Relaxed structures from a DFT study of the Σ99 (771)[1-10] symmetric tilt grain boundary in diamond-cubic C

They can include metastable forms and reference structures, such as a clean host or a free molecule. Learned potentials proposed many of the starting structures, and made any amorphous part.

One form of the boundary (C112), relaxed in r2SCAN:
112
Lattice="2.5173 0 0 -1.2587 12.5235 0 0 0 20.1379" pbc="T T T"
C 1.259 11.029 0.139
C 0 8.337 0.428
C 1.259 7.456 0.466
C 1.259 3.91 0.633
C 0 4.795 0.587
C 0 1.267 0.906
C 1.259 0.392 1.064
C 1.259 10.26 1.495
C 0 9.371 1.583
C 0 5.821 1.79
C 1.259 6.702 1.758
C 1.259 3.152 1.966
C 0 2.264 2.053
C 0 12.132 2.484
C 1.259 11.256 2.642
C 0 8.613 2.916
C 1.259 7.728 2.961
C 1.259 4.187 3.121
C 0 5.067 3.083
C 0 1.495 3.409
C 1.259 0.612 3.595
C 0 9.605 4.138
C 1.259 10.488 4.061
C 0 6.079 4.287
C 1.259 6.96 4.266
C 1.259 3.424 4.401
C 0 2.55 4.461
C 0 12.36 5.08
C 1.259 11.495 5.262
C 1.259 7.924 5.524
C 0 8.82 5.5
C 1.259 4.417 5.567
C 0 5.28 5.555
C 0 1.821 5.73
C 1.259 0.995 6.012
C 0 2.791 6.809
C 1.259 3.611 6.809
C 0 6.177 6.809
C 1.259 7.061 6.809
C 0 9.771 6.809
C 1.259 10.674 6.809
C 1.259 0.995 7.605
C 0 1.821 7.887
C 1.259 4.417 8.051
C 0 5.28 8.063
C 1.259 7.924 8.093
C 0 8.82 8.118
C 1.259 11.495 8.355
C 0 12.36 8.537
C 0 2.55 9.156
C 1.259 3.424 9.216
C 0 6.079 9.33
C 1.259 6.96 9.352
C 0 9.605 9.479
C 1.259 10.488 9.556
C 1.259 0.612 10.023
C 0 1.495 10.208
C 1.259 4.187 10.497
C 0 5.067 10.535
C 1.259 7.728 10.656
C 0 8.613 10.702
C 1.259 11.256 10.975
C 0 12.132 11.133
C 0 2.264 11.564
C 1.259 3.152 11.652
C 0 5.821 11.827
C 1.259 6.702 11.859
C 0 9.371 12.035
C 1.259 10.26 12.122
C 1.259 0.392 12.553
C 0 1.267 12.711
C 1.259 3.91 12.985
C 0 4.795 13.03
C 1.259 7.456 13.152
C 0 8.337 13.19
C 1.259 11.029 13.478
C 0 11.912 13.664
C 0 2.035 14.13
C 1.259 2.918 14.207
C 0 5.563 14.335
C 1.259 6.444 14.356
C 0 9.099 14.47
C 1.259 9.974 14.53
C 1.259 0.163 15.149
C 0 1.028 15.331
C 1.259 3.703 15.569
C 0 4.599 15.593
C 1.259 7.243 15.624
C 0 8.107 15.636
C 1.259 10.703 15.799
C 0 11.528 16.081
C 0 1.85 16.878
C 1.259 2.753 16.878
C 0 5.463 16.878
C 1.259 6.346 16.878
C 0 8.912 16.878
C 1.259 9.733 16.878
C 0 11.528 17.674
C 1.259 10.703 17.956
C 1.259 7.243 18.132
C 0 8.107 18.12
C 1.259 3.703 18.187
C 0 4.599 18.162
C 0 1.028 18.424
C 1.259 0.163 18.606
C 1.259 9.974 19.225
C 0 9.099 19.285
C 0 5.563 19.421
C 1.259 6.444 19.399
C 1.259 2.918 19.548
C 0 2.035 19.625
C 0 11.912 20.092

One form of the boundary (C116), relaxed in r2SCAN:
116
Lattice="2.5173 0 0 -1.2587 12.5235 0 0 0 20.8727" pbc="T T T"
C 0 12.015 -0.002
C 1.259 11.112 0.124
C 0 8.442 0.404
C 1.259 7.57 0.463
C 0 4.954 0.617
C 1.259 4.082 0.676
C 0 1.412 0.956
C 1.259 0.508 1.082
C 1.259 10.339 1.477
C 0 9.456 1.594
C 1.259 6.829 1.811
C 0 5.958 1.856
C 1.259 3.327 2.004
C 0 2.447 2.073
C 0 12.255 2.407
C 1.259 11.356 2.587
C 0 8.703 2.999
C 1.259 7.824 3.065
C 1.259 4.326 3.214
C 0 5.199 3.183
C 1.259 0.8 3.431
C 0 1.679 3.359
C 1.259 10.591 4.044
C 0 9.72 4.218
C 1.259 7.047 4.435
C 0 2.668 4.516
C 1.259 3.53 4.496
C 0 6.159 4.459
C 1.259 0.068 4.688
C 1.259 11.76 4.968
C 1.259 1.039 5.758
C 0 1.863 5.758
C 1.259 4.423 5.758
C 0 5.301 5.758
C 1.259 7.998 5.758
C 0 8.898 5.758
C 1.259 11.76 6.549
C 1.259 0.068 6.828
C 0 2.668 7
C 1.259 3.53 7.02
C 0 6.159 7.057
C 1.259 7.047 7.082
C 0 9.72 7.298
C 1.259 10.591 7.472
C 1.259 0.8 8.085
C 0 1.679 8.158
C 1.259 4.326 8.303
C 0 5.199 8.334
C 1.259 7.824 8.451
C 0 8.703 8.517
C 1.259 11.356 8.93
C 0 12.255 9.109
C 0 2.447 9.443
C 1.259 3.327 9.512
C 0 5.958 9.661
C 1.259 6.829 9.706
C 0 9.456 9.922
C 1.259 10.339 10.04
C 1.259 0.508 10.435
C 0 1.412 10.56
C 1.259 4.082 10.841
C 0 4.954 10.899
C 1.259 7.57 11.054
C 0 8.442 11.112
C 1.259 11.112 11.393
C 0 12.015 11.518
C 0 2.184 11.913
C 1.259 3.068 12.031
C 0 5.695 12.247
C 1.259 6.566 12.292
C 0 9.196 12.441
C 1.259 10.076 12.51
C 1.259 0.269 12.844
C 0 1.167 13.023
C 1.259 3.821 13.435
C 0 4.699 13.502
C 1.259 7.324 13.619
C 0 8.198 13.65
C 1.259 10.844 13.795
C 0 11.724 13.868
C 0 1.932 14.481
C 1.259 2.803 14.655
C 0 5.477 14.871
C 1.259 6.365 14.896
C 0 8.993 14.933
C 1.259 9.855 14.953
C 0 12.455 15.125
C 0 0.763 15.404
C 1.259 3.626 16.195
C 0 4.526 16.195
C 1.259 7.223 16.195
C 0 8.101 16.195
C 1.259 10.661 16.195
C 0 11.484 16.195
C 0 0.763 16.985
C 0 12.455 17.265
C 1.259 9.855 17.436
C 0 5.477 17.518
C 1.259 6.365 17.494
C 0 8.993 17.457
C 1.259 2.803 17.735
C 0 1.932 17.909
C 0 11.724 18.521
C 1.259 10.844 18.594
C 0 8.198 18.739
C 1.259 7.324 18.77
C 0 4.699 18.888
C 1.259 3.821 18.954
C 0 1.167 19.366
C 1.259 0.269 19.545
C 0 9.196 19.948
C 1.259 10.076 19.879
C 0 5.695 20.142
C 1.259 6.566 20.097
C 1.259 3.068 20.359
C 0 2.184 20.476

One form of the boundary (C120), relaxed in r2SCAN:
120
Lattice="2.5173 0 0 -1.2587 12.5235 0 0 0 21.6251" pbc="T T T"
C 1.888 4.198 0.259
C 0.629 3.305 0.42
C 1.888 0.672 0.828
C -0.629 12.326 0.904
C -0.629 8.825 1.104
C 0.629 9.706 1.061
C 0.629 6.155 1.243
C 1.888 5.27 1.298
C 0.629 2.546 1.886
C 1.888 1.684 2.054
C 0.629 10.662 2.325
C -0.629 11.549 2.294
C 0.629 7.152 2.393
C -0.629 8.021 2.375
C 1.888 4.538 2.555
C 0.629 3.706 2.828
C 1.888 0.864 3.625
C 1.888 5.513 3.625
C 0.629 6.34 3.625
C -0.629 8.918 3.625
C 0.629 9.801 3.625
C -0.629 12.497 3.625
C 0.629 3.706 4.423
C 1.888 4.538 4.696
C 0.629 7.152 4.858
C -0.629 8.021 4.875
C 0.629 10.662 4.925
C -0.629 11.549 4.957
C 1.888 1.684 5.196
C 0.629 2.546 5.365
C 1.888 5.27 5.953
C 0.629 6.155 6.008
C -0.629 8.825 6.147
C 0.629 9.706 6.19
C -0.629 12.326 6.347
C 1.888 0.672 6.422
C 0.629 3.305 6.83
C 1.888 4.198 6.991
C 0.629 6.928 7.274
C -0.629 7.823 7.329
C 0.629 10.474 7.527
C -0.629 11.345 7.599
C 1.888 1.422 7.855
C 0.629 2.292 7.968
C 1.888 4.964 8.308
C 0.629 5.875 8.385
C -0.629 8.589 8.632
C 0.629 9.475 8.725
C -0.629 12.092 8.99
C 1.888 0.431 9.073
C 0.629 3.048 9.339
C 1.888 3.935 9.431
C 0.629 6.648 9.678
C -0.629 7.559 9.755
C 0.629 10.232 10.095
C -0.629 11.102 10.208
C 1.888 1.179 10.464
C 0.629 2.05 10.536
C 1.888 4.701 10.734
C 0.629 5.595 10.789
C -0.629 8.326 11.072
C 0.629 9.219 11.233
C -0.629 11.852 11.641
C 1.888 0.198 11.717
C 0.629 2.817 11.873
C 1.888 3.698 11.916
C 0.629 6.368 12.055
C -0.629 7.254 12.11
C 0.629 9.977 12.698
C -0.629 10.84 12.867
C 1.888 0.975 13.106
C 0.629 1.862 13.138
C 1.888 4.502 13.188
C 0.629 5.371 13.205
C -0.629 7.986 13.367
C 0.629 8.817 13.64
C 1.888 0.027 14.438
C 0.629 2.723 14.438
C 1.888 3.606 14.438
C 0.629 6.183 14.438
C -0.629 7.01 14.438
C -0.629 11.659 14.438
C 0.629 8.817 15.235
C -0.629 7.986 15.509
C 0.629 1.862 15.738
C 1.888 4.502 15.688
C 0.629 5.371 15.671
C 1.888 0.975 15.769
C -0.629 10.84 16.009
C 0.629 9.977 16.177
C 0.629 6.368 16.821
C -0.629 7.254 16.765
C 0.629 2.817 17.003
C 1.888 3.698 16.96
C 1.888 0.198 17.159
C -0.629 11.852 17.235
C 0.629 9.219 17.643
C -0.629 8.326 17.804
C 1.888 4.701 18.142
C 0.629 5.595 18.086
C 0.629 2.05 18.34
C 1.888 1.179 18.412
C -0.629 11.102 18.668
C 0.629 10.232 18.781
C -0.629 7.559 19.121
C 0.629 6.648 19.198
C 1.888 3.935 19.444
C 0.629 3.048 19.537
C 1.888 0.431 19.802
C -0.629 12.092 19.886
C -0.629 8.589 20.244
C 0.629 9.475 20.151
C 0.629 5.875 20.491
C 1.888 4.964 20.568
C 0.629 2.292 20.908
C 1.888 1.422 21.021
C 0.629 10.474 21.349
C -0.629 11.345 21.277
C -0.629 7.823 21.546
C 0.629 6.928 21.602

The cleaved cell (C112, net moment 2 μB), relaxed in r2SCAN:
112
Lattice="2.5173 0 0 -1.2587 12.5235 0 0 0 33.1379" pbc="T T F"
C 1.26 1.201 6.188
C 0.001 1.902 6.263
C 0.001 12.347 6.665
C 1.26 8.162 6.869
C 0.001 3.133 7.042
C 0.001 8.846 7.001
C 1.26 11.762 7.051
C 1.26 6.788 7.336
C 1.26 3.624 7.546
C 0.001 6.222 7.74
C 0.001 9.866 8.117
C 1.26 10.741 8.182
C 1.26 0.976 8.876
C 1.26 4.407 8.862
C 0.001 5.287 8.927
C 0.001 1.653 8.96
C 1.26 8.062 9.417
C 0.001 8.873 9.366
C 1.26 11.478 9.614
C 0.001 12.326 9.74
C 0.001 2.606 10.068
C 1.26 3.454 10.121
C 0.001 6.074 10.311
C 1.26 6.957 10.412
C 0.001 9.64 10.719
C 1.26 10.509 10.795
C 1.26 0.64 11.139
C 0.001 1.532 11.245
C 1.26 4.202 11.457
C 0.001 5.073 11.522
C 1.26 7.706 11.779
C 0.001 8.601 11.851
C 1.26 11.29 12.143
C 0.001 12.172 12.28
C 0.001 2.297 12.591
C 1.26 3.177 12.659
C 0.001 5.814 12.866
C 1.26 6.691 12.938
C 0.001 9.372 13.173
C 1.26 10.272 13.264
C 1.26 0.422 13.656
C 0.001 1.299 13.781
C 1.26 3.924 14.016
C 0.001 4.801 14.072
C 1.26 7.449 14.246
C 0.001 8.333 14.302
C 1.26 11.044 14.6
C 0.001 11.934 14.777
C 0.001 2.055 15.189
C 1.26 2.934 15.257
C 0.001 5.566 15.397
C 1.26 6.445 15.437
C 0.001 9.101 15.579
C 1.26 9.979 15.642
C 1.26 0.174 16.242
C 0.001 1.044 16.41
C 1.26 3.715 16.624
C 0.001 4.607 16.655
C 1.26 7.244 16.714
C 0.001 8.107 16.737
C 1.26 10.706 16.907
C 0.001 11.534 17.185
C 0.001 1.856 17.926
C 1.26 2.76 17.931
C 0.001 5.47 17.95
C 1.26 6.35 17.965
C 0.001 8.911 17.982
C 1.26 9.731 17.982
C 0.001 11.521 18.776
C 1.26 10.696 19.063
C 1.26 3.711 19.238
C 0.001 4.605 19.224
C 1.26 7.246 19.233
C 0.001 8.106 19.225
C 0.001 1.024 19.48
C 1.26 0.163 19.684
C 1.26 9.966 20.333
C 0.001 9.093 20.399
C 0.001 5.57 20.501
C 1.26 6.448 20.502
C 0.001 2.035 20.649
C 1.26 2.916 20.588
C 0.001 11.904 21.199
C 1.26 11.025 21.38
C 1.26 7.455 21.742
C 0.001 8.336 21.693
C 1.26 3.91 21.797
C 0.001 4.78 21.78
C 0.001 1.26 22.077
C 1.26 0.418 22.275
C 1.26 10.287 22.751
C 0.001 9.369 22.853
C 1.26 6.677 23.044
C 0.001 2.286 23.09
C 0.001 5.821 23.058
C 1.26 3.023 23.191
C 0.001 12.274 23.764
C 1.26 11.401 23.885
C 1.26 4.121 24.149
C 0.001 4.801 24.103
C 0.001 8.532 24.242
C 1.26 7.655 24.319
C 1.26 0.715 24.956
C 1.26 10.439 25.048
C 0.001 9.744 25.135
C 0.001 1.188 25.47
C 1.26 6.828 25.604
C 0.001 6.32 26.091
C 0.001 2.314 26.381
C 1.26 2.957 26.685
C 0.001 5.074 26.843
C 1.26 4.375 26.95

The cleaved cell (C112, net moment 2 μB), relaxed in r2SCAN with forces of up to 0.17 eV/Å left:
112
Lattice="2.5173 0 0 -1.2587 12.5235 0 0 0 33.1379" pbc="T T F"
C 1.26 8.455 5.741
C 0.001 9.159 5.842
C 1.26 7.028 6.005
C 0.001 6.374 6.296
C 0.001 10.402 6.618
C 1.26 10.913 7.11
C 0.001 5.218 7.185
C 1.26 1.244 7.605
C 0.001 1.935 7.681
C 1.26 4.717 7.68
C 1.26 11.727 8.42
C 1.26 0.065 8.514
C 1.26 8.277 8.451
C 0.001 8.957 8.533
C 0.001 2.896 8.822
C 1.26 3.761 8.894
C 0.001 6.364 9.421
C 1.26 7.125 9.352
C 0.001 9.935 9.631
C 1.26 10.79 9.685
C 1.26 0.907 9.931
C 0.001 1.803 10.021
C 1.26 4.45 10.314
C 0.001 5.311 10.438
C 1.26 7.999 10.748
C 0.001 8.884 10.814
C 1.26 11.566 11.025
C 0.001 12.442 11.129
C 0.001 2.545 11.393
C 1.26 3.423 11.474
C 0.001 6.076 11.788
C 1.26 6.964 11.867
C 0.001 9.661 12.122
C 1.26 10.554 12.197
C 1.26 0.673 12.507
C 0.001 1.549 12.59
C 1.26 4.181 12.839
C 0.001 5.063 12.934
C 1.26 7.735 13.181
C 0.001 8.623 13.257
C 1.26 11.307 13.549
C 0.001 12.187 13.692
C 0.001 2.302 13.951
C 1.26 3.188 14.034
C 0.001 5.84 14.257
C 1.26 6.717 14.331
C 0.001 9.374 14.566
C 1.26 10.259 14.646
C 1.26 0.419 15.136
C 0.001 1.308 15.195
C 1.26 3.999 15.364
C 0.001 4.871 15.447
C 1.26 7.481 15.64
C 0.001 8.342 15.7
C 1.26 10.96 15.974
C 0.001 11.798 16.238
C 0.001 2.208 16.411
C 1.26 3.01 16.589
C 0.001 5.671 16.779
C 1.26 6.536 16.847
C 0.001 9.08 16.999
C 1.26 9.911 17.03
C 1.26 3.874 17.909
C 0.001 4.746 17.986
C 0.001 11.612 18.02
C 1.26 7.334 18.179
C 0.001 8.185 18.22
C 1.26 10.767 18.208
C 0.001 2.167 19.104
C 1.26 2.969 19.127
C 1.26 0.057 19.163
C 0.001 0.845 19.154
C 0.001 5.586 19.344
C 1.26 6.447 19.411
C 0.001 9.035 19.496
C 1.26 9.902 19.476
C 1.26 3.852 20.487
C 0.001 4.7 20.561
C 0.001 11.643 20.582
C 1.26 10.79 20.674
C 1.26 7.292 20.768
C 0.001 8.166 20.789
C 1.26 2.8 21.485
C 1.26 0.189 21.551
C 0.001 2.196 21.722
C 0.001 0.807 21.759
C 0.001 5.518 21.96
C 1.26 6.396 22.039
C 1.26 9.937 22.038
C 0.001 9.049 22.088
C 0.001 4.545 23.084
C 1.26 10.909 23.164
C 1.26 4.05 23.542
C 1.26 7.253 23.456
C 0.001 8.164 23.467
C 0.001 11.425 23.598
C 1.26 0.111 24.339
C 1.26 2.858 24.309
C 0.001 0.778 24.51
C 0.001 2.194 24.491
C 1.26 6.385 24.775
C 0.001 9.018 24.793
C 0.001 5.958 25.348
C 1.26 9.452 25.36
C 0.001 4.868 26.336
C 1.26 10.547 26.345
C 1.26 4.249 26.715
C 0.001 11.167 26.722
C 1.26 0.002 27.267
C 1.26 2.891 27.262
C 0.001 0.715 27.397
C 0.001 2.178 27.393

The cleaved cell (C112), relaxed in r2SCAN under constraints:
112
Lattice="2.5173 0 0 -1.2587 12.5235 0 0 0 33.1379" pbc="T T F"
C 1.259 1.208 6.2
C 0 1.909 6.278
C 0 12.349 6.662
C 1.259 8.144 6.87
C 0 8.83 6.994
C 1.259 11.76 7.042
C 0 3.134 7.066
C 1.259 6.776 7.36
C 1.259 3.62 7.575
C 0 6.21 7.765
C 0 9.857 8.105
C 1.259 10.734 8.169
C 1.259 0.989 8.887
C 1.259 4.4 8.893
C 0 1.664 8.982
C 0 5.278 8.957
C 1.259 8.046 9.413
C 0 8.859 9.355
C 1.259 11.478 9.6
C 0 12.327 9.733
C 0 2.608 10.1
C 1.259 3.455 10.159
C 0 6.063 10.337
C 1.259 6.946 10.423
C 0 9.632 10.699
C 1.259 10.504 10.774
C 1.259 0.639 11.145
C 0 1.53 11.264
C 1.259 4.2 11.502
C 0 5.072 11.569
C 1.259 7.699 11.776
C 0 8.592 11.833
C 1.259 11.284 12.119
C 0 12.162 12.268
C 0 2.286 12.627
C 1.259 3.167 12.706
C 0 5.821 12.924
C 1.259 6.702 12.955
C 0 9.371 13.131
C 1.259 10.26 13.219
C 1.259 0.392 13.65
C 0 1.267 13.807
C 1.259 3.91 14.081
C 0 4.795 14.126
C 1.259 7.456 14.248
C 0 8.337 14.286
C 1.259 11.029 14.575
C 0 11.912 14.76
C 0 2.035 15.226
C 1.259 2.918 15.304
C 0 5.563 15.431
C 1.259 6.444 15.452
C 0 9.099 15.566
C 1.259 9.974 15.627
C 1.259 0.163 16.246
C 0 1.028 16.428
C 1.259 3.703 16.665
C 0 4.599 16.689
C 1.259 7.243 16.72
C 0 8.107 16.732
C 1.259 10.703 16.895
C 0 11.528 17.177
C 0 1.85 17.974
C 1.259 2.753 17.974
C 0 5.463 17.974
C 1.259 6.346 17.974
C 0 8.912 17.974
C 1.259 9.733 17.974
C 0 11.528 18.771
C 1.259 10.703 19.053
C 1.259 7.243 19.228
C 0 8.107 19.216
C 1.259 3.703 19.283
C 0 4.599 19.259
C 0 1.028 19.52
C 1.259 0.163 19.702
C 1.259 9.974 20.321
C 0 9.099 20.382
C 0 5.563 20.517
C 1.259 6.444 20.496
C 1.259 2.918 20.645
C 0 2.035 20.722
C 0 11.912 21.188
C 1.259 11.029 21.374
C 1.259 7.456 21.7
C 0 8.337 21.662
C 0 4.795 21.822
C 1.259 3.91 21.867
C 0 1.267 22.141
C 1.259 0.392 22.298
C 1.259 10.26 22.73
C 0 9.371 22.817
C 0 5.821 23.024
C 1.259 6.702 22.993
C 0 2.289 23.156
C 1.259 3.036 23.242
C 0 12.242 23.771
C 1.259 11.371 23.887
C 0 4.838 24.111
C 1.259 4.156 24.181
C 0 8.522 24.215
C 1.259 7.647 24.281
C 1.259 0.685 24.966
C 1.259 10.408 25.039
C 0 9.716 25.119
C 0 1.164 25.477
C 1.259 6.817 25.569
C 0 6.311 26.061
C 0 2.3 26.381
C 1.259 2.948 26.679
C 0 5.072 26.831
C 1.259 4.371 26.938

The cleaved cell (C112), relaxed in r2SCAN under constraints:
112
Lattice="2.5173 0 0 -1.2587 12.5235 0 0 0 33.1379" pbc="T T F"
C 1.259 4.629 6.205
C 0 5.331 6.311
C 1.259 3.205 6.462
C 0 2.555 6.757
C 0 6.574 7.076
C 1.259 7.082 7.566
C 0 1.414 7.656
C 0 9.968 8.039
C 1.259 10.662 8.12
C 1.259 0.928 8.162
C 1.259 7.904 8.862
C 0 8.774 8.944
C 1.259 4.42 8.963
C 0 5.099 9.031
C 1.259 11.625 9.272
C 0 12.495 9.368
C 1.259 3.292 9.889
C 0 2.543 9.968
C 0 6.095 10.106
C 1.259 6.95 10.137
C 0 9.617 10.341
C 1.259 10.525 10.438
C 1.259 0.652 10.819
C 0 1.503 10.981
C 1.259 4.17 11.29
C 0 5.045 11.335
C 1.259 7.727 11.455
C 0 8.612 11.52
C 1.259 11.271 11.809
C 0 12.15 11.942
C 0 2.269 12.365
C 1.259 3.148 12.446
C 0 5.821 12.635
C 1.259 6.702 12.666
C 0 9.371 12.842
C 1.259 10.26 12.93
C 1.259 0.392 13.361
C 0 1.267 13.519
C 1.259 3.91 13.792
C 0 4.795 13.837
C 1.259 7.456 13.959
C 0 8.337 13.997
C 1.259 11.029 14.286
C 0 11.912 14.471
C 0 2.035 14.937
C 1.259 2.918 15.015
C 0 5.563 15.142
C 1.259 6.444 15.164
C 0 9.099 15.277
C 1.259 9.974 15.338
C 1.259 0.163 15.957
C 0 1.028 16.139
C 1.259 3.703 16.376
C 0 4.599 16.401
C 1.259 7.243 16.431
C 0 8.107 16.443
C 1.259 10.703 16.606
C 0 11.528 16.888
C 0 1.85 17.685
C 1.259 2.753 17.685
C 0 5.463 17.685
C 1.259 6.346 17.685
C 0 8.912 17.685
C 1.259 9.733 17.685
C 0 11.528 18.482
C 1.259 10.703 18.764
C 1.259 7.243 18.939
C 0 8.107 18.927
C 1.259 3.703 18.994
C 0 4.599 18.97
C 0 1.028 19.231
C 1.259 0.163 19.413
C 1.259 9.974 20.033
C 0 9.099 20.093
C 0 5.563 20.228
C 1.259 6.444 20.207
C 0 2.035 20.433
C 1.259 2.918 20.356
C 0 11.912 20.899
C 1.259 11.029 21.085
C 1.259 7.456 21.411
C 0 8.337 21.373
C 0 4.795 21.533
C 1.259 3.91 21.578
C 0 1.267 21.852
C 1.259 0.392 22.009
C 1.259 10.26 22.441
C 0 9.371 22.528
C 0 5.821 22.735
C 1.259 6.702 22.704
C 1.259 3.193 22.932
C 0 2.355 23.002
C 0 12.085 23.45
C 1.259 11.235 23.599
C 1.259 7.767 23.771
C 0 8.589 23.844
C 0 1.438 24.143
C 0 5.029 24.126
C 1.259 4.152 24.189
C 1.259 0.767 24.261
C 1.259 10.48 25.03
C 0 9.598 25.095
C 0 5.946 25.33
C 1.259 3.384 25.518
C 1.259 6.516 25.736
C 0 2.905 26.035
C 1.259 11.522 26.144
C 0 8.553 26.192
C 1.259 7.862 26.292
C 0 12.122 26.508
C 0 1.694 26.845
C 1.259 0.994 26.933
